Relaxed surfaces of La5Ti3Al3O18 (P3)

Miller indices refer to the conventional cell with roughly a = 5.4 Å, c = 13.3 Å. A slab's termination, or an adsorbate's site, needn't be the most stable one. Unless it was free, the lattice is the bulk crystal's, which may come from another functional.

A (01-11) slab (9 Al, 15 La, 54 O and 9 Ti atoms), relaxed in r2SCAN with the first 32 atoms held:
87
Lattice="5.4288 0 0 -2.7144 14.1167 0 0 0 28.8094" pbc="T T F"
La 0 7.144 12.123
O 2.515 7.416 12.103
O 1.287 0.286 12.253
Al 2.714 1.657 12.399
O 4.226 2.69 12.672
La 2.714 9.907 12.809
O 0.215 9.961 12.78
O 1.438 2.826 13.056
Ti 0 4.264 13.141
O 4 5.479 13.432
O 1.303 5.551 13.638
La 0 12.512 13.551
O 2.497 12.521 13.566
Al 2.714 6.761 13.92
O -1.32 8.105 14.056
La 0 1.15 14.24
O 2.914 0.995 14.26
O 1.519 8.22 14.381
Ti 0 9.29 14.689
O -1.473 10.687 14.834
La 2.714 3.884 14.937
O -0.235 3.52 15.02
O 1.258 10.811 15.186
Al 2.714 11.999 15.395
O -1.263 13.233 15.581
O 2.84 6.293 15.737
O 1.48 13.359 15.936
Ti 2.714 0.56 16.111
O 1.229 1.737 16.361
O -0.199 8.981 16.536
La 2.714 8.71 16.556
O 4.001 1.852 16.686
O 2.078 12.789 7.738
O 1.569 1.085 8.145
Al 0.054 0.202 8.208
O 2.931 8.667 8.427
La -0.136 8.472 8.629
O 4.172 1.268 8.688
Ti 2.65 2.756 8.893
O 1.201 3.847 8.95
O 4.047 3.913 9.117
O -0.271 10.907 9.095
La 2.698 10.993 9.088
O 1.229 6.591 9.543
Al -0.022 5.132 9.577
La 0.126 13.588 9.613
O -1.235 6.593 9.754
O -2.311 13.624 9.891
Ti 2.66 7.646 10.138
O 1.291 9.162 10.432
O 2.468 2.037 10.584
La -0.038 2.26 10.601
O -1.322 9.087 10.776
Al -0.011 10.437 10.965
O 1.4 11.745 11.091
O 0.112 4.7 11.297
O -1.306 11.724 11.502
Ti 2.74 13.102 11.703
O 3.945 0.208 11.815
Al 0.042 3.213 16.842
O 1.593 4.193 17.018
O 2.915 11.561 17.219
La 0.007 11.434 17.323
O 4.251 4.382 17.588
Ti 2.707 5.813 17.624
O 1.281 7.021 17.843
La 2.713 13.974 17.972
O -0.221 14.104 17.972
O 3.996 7.105 18.077
Al -0.012 8.269 18.305
O 1.359 9.698 18.55
O 0.303 2.451 18.661
La 2.783 2.766 18.689
O -1.205 9.777 18.803
Ti 2.772 10.962 19.33
O 2.364 4.985 19.382
O 1.224 12.302 19.362
La 0.04 5.463 19.538
O -1.363 12.38 19.626
Al -0.024 13.662 19.726
O 4.113 0.756 19.996
O 0.105 7.805 20.155
O 1.609 0.888 20.449
Ti 0.068 1.894 20.409
La 0.18 9.868 20.767
O -0.301 3.506 21.027
O 2.494 10.337 20.974

A (01-11) slab (9 Al, 15 La, 54 O and 9 Ti atoms), relaxed in r2SCAN with the first 31 atoms held:
87
Lattice="5.4288 0 0 -2.7144 14.1167 0 0 0 28.7831" pbc="T T F"
O 1.452 11.667 12.097
O 0.126 4.727 12.253
O -1.234 11.793 12.452
Ti 2.714 13.111 12.627
O 3.943 0.171 12.877
La 0 7.144 13.072
O 2.515 7.416 13.052
O 1.287 0.286 13.202
Al 2.714 1.657 13.348
O 4.226 2.69 13.621
O 0.215 9.961 13.729
La 2.714 9.907 13.758
O 1.438 2.826 14.005
Ti 0 4.264 14.09
O 4 5.479 14.381
La 0 12.512 14.5
O 2.497 12.521 14.515
O 1.303 5.551 14.587
Al 2.714 6.761 14.869
O -1.32 8.105 15.005
O 2.914 0.995 15.209
La 0 1.15 15.189
O 1.519 8.22 15.33
Ti 0 9.29 15.638
O -1.473 10.687 15.783
La 2.714 3.884 15.886
O -0.235 3.52 15.969
O 1.258 10.811 16.135
Al 2.714 11.999 16.344
O -1.263 13.233 16.53
O 2.84 6.293 16.686
O 0.234 10.113 7.614
O 2.807 3.331 7.802
Ti -0.068 11.692 8.325
O -1.618 12.652 8.385
O -0.232 6.095 8.615
La 2.872 5.434 8.661
O 1.337 12.771 8.758
Al 2.713 14.051 9.047
O 1.363 1.119 9.231
La -0.001 8.294 9.209
Ti 2.653 2.554 9.345
O 2.951 8.56 9.352
O 4.143 1.187 9.477
O 1.32 3.926 9.9
O 4.068 4.013 10.068
La 2.669 10.868 10.093
O -0.264 10.996 10.068
Al 0.052 5.244 10.324
O 1.448 6.541 10.561
O -2.529 13.484 10.798
La -0.01 13.804 10.769
O -1.164 6.709 10.949
Ti 2.726 7.732 11.146
La -0.017 2.412 11.299
O 1.182 9.133 11.341
O 2.502 1.916 11.539
O -1.504 9.314 11.766
Al -0.02 10.432 11.904
Ti 2.678 0.542 17.029
O 1.488 13.327 17.009
O 1.285 1.805 17.315
La 2.711 8.687 17.462
O -0.207 8.957 17.488
O 4.017 1.794 17.71
Al 0.013 3.168 17.759
O 1.417 4.397 18.063
La 0.051 11.47 18.148
O 2.983 11.453 18.165
O 4.116 4.375 18.345
Ti 2.789 5.776 18.557
O -0.418 14.014 18.893
O 1.331 7.09 19.041
La 5.309 0.149 19.119
O -1.281 7.047 19.193
Al 0.011 8.407 19.182
O 1.411 9.687 19.447
O 0.24 2.636 19.666
La 2.711 2.627 19.705
O -1.255 9.697 19.784
Ti 2.818 10.947 19.92
La 0.155 5.211 20.034
O 1.309 12.308 20.119
O 2.5 4.918 20.368
O -1.503 12.409 20.633
Al -0.022 13.386 20.56
O 3.358 0.79 21.048

A (10-10) slab (9 Al, 15 La, 54 O and 9 Ti atoms), relaxed in r2SCAN with the first 33 atoms held:
87
Lattice="5.4288 0 0 0 13.3108 0 0 0 29.526" pbc="T T F"
O 1.452 9.952 12.21
O 4 3.356 12.303
O 1.303 3.356 12.521
O 4.195 9.952 12.587
O 5.194 0.98 13.148
La 2.714 1.352 13.191
Al 2.714 4.403 13.191
La 2.714 7.74 13.191
O 0.215 7.8 13.181
Ti 2.714 11.137 13.191
O 4.109 5.625 13.766
O 1.229 12.164 13.819
O 1.519 5.625 14.111
O 4.001 12.164 14.163
O 2.84 3.356 14.748
Al 0 0.097 14.758
Ti 0 6.531 14.758
La 0 9.948 14.758
O 2.497 9.952 14.774
O 1.512 0.98 15.359
O 3.956 7.8 15.36
O 1.258 7.8 15.732
O 4.152 0.98 15.766
Ti 2.714 2.308 16.325
La 2.714 5.362 16.325
Al 2.714 8.85 16.325
O 0.199 12.164 16.292
La 2.714 12.316 16.325
O 5.23 5.625 16.397
O 4.166 9.952 16.912
O 1.285 3.356 17.005
O 4.017 3.356 17.223
O 1.48 9.952 17.289
O 5.419 3.475 7.413
O 0.262 9.905 7.433
La 0.178 1.529 8.372
O 2.308 1.095 8.473
La 5.393 7.854 8.497
Al 0.091 4.545 8.712
O 3.009 8.075 8.693
Ti 5.403 11.157 8.653
O 1.368 5.78 8.886
O 3.921 12.115 9.008
O 4.267 5.698 9.3
O 1.336 12.047 9.451
Al 2.733 0.154 9.903
Ti 2.709 6.587 9.909
O 5.185 9.913 10.04
O 0.19 3.449 10.102
La 2.699 9.953 10.132
O 4.256 0.988 10.617
O 1.207 7.825 10.638
O 1.454 0.958 11.097
O 3.993 7.77 11.1
Ti 0.003 2.311 11.626
O 2.492 5.649 11.633
O 2.944 12.141 11.592
La 0.001 12.383 11.637
La 0.001 5.434 11.68
Al 5.419 8.827 11.654
La 0.004 1.257 17.791
O 2.43 0.97 17.91
Al 0.011 4.412 17.875
La 5.418 7.697 17.871
O 2.976 7.797 17.876
Ti 5.404 11.134 17.868
O 3.988 12.255 18.416
O 1.377 5.654 18.479
O 4.244 5.578 18.848
O 1.257 12.114 18.907
O 0.205 3.315 19.423
O 5.1 9.941 19.435
La 2.659 9.968 19.495
Ti 2.736 6.51 19.609
Al 2.715 13.304 19.601
O 1.324 7.904 20.077
O 4.199 0.974 20.167
O 4.1 7.694 20.576
O 1.415 0.84 20.657
Ti 0.087 2.113 20.78
Al 5.427 8.8 20.819
O 3.077 11.87 20.805
La 0.054 5.275 20.97
O 2.384 5.503 21.017
La 5.386 12.041 21.1
O 0.441 10.019 21.925
O 5.337 3.299 22.076

A (01-13) slab (12 Al, 20 La, 72 O and 12 Ti atoms), relaxed in r2SCAN with the first 42 atoms held:
116
Lattice="5.4288 0 0 -2.7144 19.3935 0 0 0 28.5486" pbc="T T F"
O -1.263 15.236 12.042
O 0.126 5.715 12.127
O 1.48 15.51 12.301
Al 2.714 14.053 12.441
La 0 3.207 12.516
O -1.473 12.63 12.542
O 2.479 2.921 12.757
O 1.258 12.901 12.798
O -1.32 9.978 13.03
La 2.714 0.457 13.147
Ti 0 11.321 13.052
O 0.199 0.328 13.235
O 1.519 10.229 13.267
Al 2.714 8.721 13.524
O 4 7.357 13.676
O 1.303 7.516 13.826
O -0.218 17.1 13.802
La 2.714 17.086 13.794
Ti 0 6.143 13.972
O 4.226 4.529 14.275
La 0 14.43 14.324
O 2.929 14.465 14.274
Al 2.714 3.486 14.505
O 1.438 4.825 14.554
O 3.943 1.949 14.765
O -0.199 11.891 14.836
O 1.287 2.2 15.001
La 2.714 11.659 14.978
Ti 0 0.787 15.081
O 1.452 18.655 15.269
O 2.84 9.135 15.354
O -1.234 18.929 15.528
La 2.714 6.627 15.743
Al 0 17.472 15.668
O 1.242 16.049 15.769
O -0.235 6.34 15.984
O -1.456 16.32 16.025
O 1.395 13.397 16.257
Ti 2.714 14.74 16.279
La 0 3.876 16.374
O 2.914 3.747 16.462
O -1.195 13.648 16.494
O -0.32 17.434 7.83
O 2.889 7.27 7.856
La -0.093 7.51 8.038
O 1.471 14.795 8.217
O -0.198 5.279 8.341
Al 0.026 15.82 8.301
O -1.341 14.743 8.607
La 2.813 4.915 8.697
Ti 2.638 13.34 8.762
O 2.837 2.261 8.912
O 1.315 12.039 8.853
O -1.346 12.074 9.109
O 1.23 9.325 9.163
La 0.106 19.274 9.158
Al 0.008 10.728 9.297
O 4.105 9.427 9.392
O 2.41 18.755 9.53
Ti 2.679 8.027 9.635
O 1.325 6.692 9.899
La 2.764 16.49 9.9
O 4.165 6.834 10.096
O 0.296 16.248 10.063
Al 0.016 5.325 10.282
O 1.316 3.977 10.424
O 4.048 4.091 10.571
La -0.045 13.633 10.589
O 2.488 13.738 10.555
Ti 2.705 2.672 10.696
O 1.507 1.079 11.005
La 2.729 10.937 11.052
O 0.203 11.056 11.058
Al 0 0.037 11.245
O 4.153 1.379 11.297
O 2.518 8.579 11.53
O -1.476 17.9 11.534
La 0.003 8.194 11.739
O 1.299 18.158 11.829
Ti 0.025 16.773 11.89
Al 0.006 12.151 16.75
La 2.694 1.211 17.046
O 5.212 1.174 16.997
O 1.299 10.804 16.952
O -1.394 10.958 17.097
Ti 2.751 9.589 17.247
O 1.533 7.902 17.476
O 0.192 17.851 17.514
La 2.751 17.878 17.637
Al 0.004 6.923 17.716
O 4.173 8.248 17.795
O 1.233 5.353 17.968
O 2.517 15.312 18.047
O 4.022 5.596 18.197
La -0.02 15.177 18.191
Ti 2.743 4.144 18.466
O 1.357 2.755 18.621
O 0.13 12.643 18.576
Al -0.014 1.457 18.767
O 1.306 0.147 18.938
O 4.248 2.948 18.858
La 0.096 10.14 19.069
O 4.04 0.262 19.157
O 2.43 9.631 19.206
Ti 0.075 18.213 19.34
La 2.691 7.325 19.482
O -1.358 16.879 19.5
O 1.396 16.965 19.72
O 0.199 7.05 19.772
Al 2.69 15.498 19.858
La 0.095 4.772 20.01
O 2.491 4.838 20.226
O -1.383 14.347 20.175
Ti 0.011 13.14 20.346
O 1.356 14.397 20.36
O -0.035 11.48 20.963

A (11-20) slab (12 Al, 20 La, 72 O and 12 Ti atoms), relaxed in r2SCAN with the first 46 atoms held:
116
Lattice="9.4029 0 0 0 13.3108 0 0 0 26.6499" pbc="T T F"
O 6.311 0.98 11.729
O 9.386 9.952 11.746
O 3.063 5.625 11.764
Al 4.701 0.097 11.963
La 1.567 1.352 11.963
Ti 7.836 2.308 11.963
Al 1.567 4.403 11.963
La 7.836 5.362 11.963
Ti 4.701 6.531 11.963
La 1.567 7.74 11.963
Al 7.836 8.85 11.963
La 4.701 9.948 11.963
Ti 1.567 11.137 11.963
La 7.836 12.316 11.963
O 0.01 3.356 12.09
O 6.278 7.8 12.178
O 3.168 12.164 12.163
O 2.455 3.356 13.249
O 3.727 7.8 13.221
O 8.801 7.8 13.205
O 0.594 12.164 13.25
O 5.641 12.164 13.192
O 6.938 3.356 13.267
O 8.394 0.98 13.401
O 0.992 5.625 13.358
O 2.17 9.952 13.444
O 7.249 9.952 13.415
O 4.1 0.98 13.475
O 5.348 5.625 13.482
O 1.61 0.98 14.443
O 7.764 5.625 14.479
O 4.685 9.952 14.46
Al 0 0.097 14.678
La 6.269 1.352 14.678
Ti 3.134 2.308 14.678
Al 6.269 4.403 14.678
La 3.134 5.362 14.678
Ti 0 6.531 14.678
La 6.269 7.74 14.678
Al 3.134 8.85 14.678
La 0 9.948 14.678
Ti 6.269 11.137 14.678
La 3.134 12.316 14.678
O 4.712 3.356 14.804
O 1.577 7.8 14.893
O 7.869 12.164 14.877
O 2.545 3.264 7.762
O 1.013 5.782 8.001
O 4.065 0.763 8.154
O 7.312 9.719 8.204
O 5.242 5.81 8.291
O 2.163 10.191 8.279
O 1.387 0.737 8.799
Ti 2.811 2.067 8.937
La 3.078 5.139 9
O 4.731 9.991 9.047
O 4.904 3.326 9.132
O 7.734 5.597 9.13
La 6.207 7.631 9.131
La 3.173 12.215 9.131
O 7.924 12.306 9.109
La 0.083 9.868 9.203
Ti 6.391 10.893 9.241
Ti 0.043 6.369 9.273
La 5.926 1.358 9.397
Al 6.178 4.581 9.359
Al 3.037 9.027 9.358
O 1.533 7.916 9.492
Al 9.382 13.288 9.465
O 4.104 7.835 10.357
O 8.388 7.882 10.384
O 0.898 12.045 10.39
O 5.375 12.235 10.355
O 2.19 3.239 10.468
O 7.184 3.319 10.469
O 3.673 0.951 10.71
O 8.799 0.968 10.771
O 0.652 5.597 10.814
O 5.734 5.575 10.808
O 6.913 10.106 10.818
O 2.597 9.942 10.855
O 4.093 7.723 15.818
O 8.423 7.9 15.779
O 0.936 12.101 15.769
O 5.28 12.28 15.822
O 2.231 3.433 15.976
O 7.139 3.363 16.049
O 8.7 0.937 16.096
O 5.65 5.662 16.139
O 3.531 0.97 16.203
O 2.524 9.861 16.242
O 0.623 5.739 16.272
O 6.862 10.005 16.328
Al 1.653 4.584 17.162
O 5.888 1.12 17.285
Ti 4.611 6.835 17.342
Al 7.917 8.718 17.311
O 9.376 9.972 17.334
Al 4.576 13.187 17.283
O 3.015 5.699 17.351
La 1.522 7.868 17.427
Ti 1.387 11.376 17.355
La 0.967 1.579 17.482
La 4.698 10.084 17.512
O 3.13 12.059 17.548
La 7.818 5.534 17.556
O 6.286 7.799 17.597
La 7.672 12.595 17.6
Ti 7.018 2.514 17.745
O 0.54 3.788 18.164
O 8.836 7.558 18.357
O 3.711 8.082 18.41
O 5.561 12.046 18.394
O 0.556 12.536 18.397
O 8.252 1.464 18.559
O 6.672 3.96 18.703
